Relaxed surfaces of CsIn2SbAs (R-3m)

Miller indices refer to the conventional cell with roughly a = 4.6 Å, c = 57.5 Å. A slab's termination, or an adsorbate's site, needn't be the most stable one. Unless it was free, the lattice is the bulk crystal's, which may come from another functional.

A (10-14) slab (6 As, 6 Cs, 12 In and 6 Sb atoms), relaxed in r2SCAN+rVV10:
30
Lattice="4.6259 0 0 0 19.6026 0 0 0 27.166" pbc="T T F"
Sb 2.313 9.897 8.481
Cs 0 13.141 8.737
In 2.313 18.545 8.741
In 0 8.417 9.155
As 2.313 15.935 9.79
As 0 0.044 9.982
Cs 2.313 2.941 10.008
Sb 0 6.144 10.797
In 0 16.985 10.812
In 2.313 10.076 11.437
In 2.313 7.31 12.139
Sb 0 11.528 12.215
In 0 0.247 12.625
Cs 2.313 14.356 13.087
As 0 17.179 13.548
As 2.313 1.332 13.618
Cs 0 4.155 14.079
In 2.313 18.264 14.541
Sb 2.313 6.983 14.951
In 0 11.201 15.027
In 0 8.435 15.729
In 2.313 1.526 16.354
Sb 2.313 12.367 16.369
Cs 0 15.57 17.158
As 2.313 18.467 17.184
As 0 2.576 17.376
In 2.313 10.094 18.011
Cs 2.313 5.37 18.429
In 0 19.569 18.425
Sb 0 8.614 18.685

A (01-12) slab (6 As, 6 Cs, 12 In and 6 Sb atoms), relaxed in r2SCAN+rVV10 with the first 12 atoms held:
30
Lattice="4.6259 0 0 0 19.049 0 0 0 27.8796" pbc="T T F"
In 2.313 6.988 11.756
In 2.313 9.814 12.157
Cs 0 3.169 12.564
As 2.313 16.04 13.038
In 2.313 18.793 13.428
Sb 0 10.592 13.615
Sb 2.313 5.648 14.264
In 0 16.496 14.452
As 0 0.201 14.841
Cs 2.313 13.072 15.315
In 0 6.427 15.723
In 0 9.252 16.123
Cs 2.313 3.637 8.524
As 0 16.776 9.187
In 0 0.474 9.39
Sb 2.313 10.706 9.38
In 0 9.065 9.463
Sb 0 6.336 10.117
In 2.313 17.178 10.519
Cs 0 13.585 10.897
As 2.313 0.892 11.036
As 0 15.348 16.844
Cs 2.313 2.656 16.983
In 0 18.111 17.361
Sb 2.313 9.904 17.763
In 2.313 7.176 18.417
Sb 0 5.534 18.5
In 2.313 15.767 18.489
As 2.313 18.514 18.693
Cs 0 12.603 19.356

A (01-18) slab (6 As, 6 Cs, 12 In and 6 Sb atoms), relaxed in r2SCAN+rVV10 with the first 10 atoms held:
30
Lattice="4.6259 0 0 0 21.6762 0 0 0 26.2046" pbc="T T F"
As 2.313 7.679 11.676
In 0 0.233 12.063
Sb 0 17.262 12.499
Cs 2.313 4.084 12.709
In 2.313 10.099 13.046
In 0 7.587 13.158
Cs 0 13.602 13.496
Sb 2.313 0.424 13.705
In 2.313 17.452 14.142
As 0 10.006 14.529
As 0 9.778 8.348
Sb 2.313 19.579 8.969
Cs 0 6.313 9.106
In 2.313 0.668 9.366
In 0 12.303 9.552
In 2.313 9.707 9.745
Cs 2.313 15.722 9.737
Sb 0 2.253 9.916
In 0 19.425 10.691
As 2.313 12.045 11.248
As 0 5.64 14.956
In 2.313 19.937 15.513
Sb 2.313 15.432 16.289
Cs 0 1.963 16.468
In 0 7.979 16.46
In 2.313 5.382 16.652
In 0 17.018 16.838
Cs 2.313 11.372 17.098
Sb 0 19.783 17.235
As 2.313 7.907 17.857

A (1 0 -1 10) slab (8 As, 8 Cs, 16 In and 8 Sb atoms), relaxed in r2SCAN+rVV10:
40
Lattice="4.6259 0 0 0 23.1096 0 0 0 28.862" pbc="T T F"
Cs 2.313 10.254 7.908
Sb 0 13.352 7.853
In 2.313 6.26 8.293
In 2.313 14.439 8.917
As 0 7.683 9.224
Cs 0 1.234 10.058
As 2.313 4.09 10.127
In 0 5.394 10.754
Sb 2.313 21.387 10.824
In 0 19.822 11.132
Sb 2.313 15.674 11.45
In 0 8.618 11.682
Cs 0 12.672 11.807
In 0 17.178 12.009
As 2.313 9.898 12.389
As 0 6.306 13.356
In 2.313 21.965 13.649
Cs 2.313 3.419 13.686
In 2.313 7.587 13.951
Sb 0 0.449 14.091
Sb 0 17.992 14.771
In 2.313 10.853 14.911
Cs 2.313 15.021 15.176
In 2.313 19.584 15.213
As 0 12.134 15.506
As 2.313 8.542 16.473
In 0 1.262 16.853
Cs 0 5.769 17.055
In 0 9.823 17.18
Sb 2.313 2.766 17.412
In 0 21.728 17.73
Sb 2.313 20.163 18.038
In 0 13.046 18.108
As 2.313 14.35 18.735
Cs 0 17.206 18.804
As 0 10.757 19.639
In 2.313 4.001 19.945
In 2.313 12.18 20.569
Sb 0 5.088 21.009
Cs 2.313 8.186 20.954
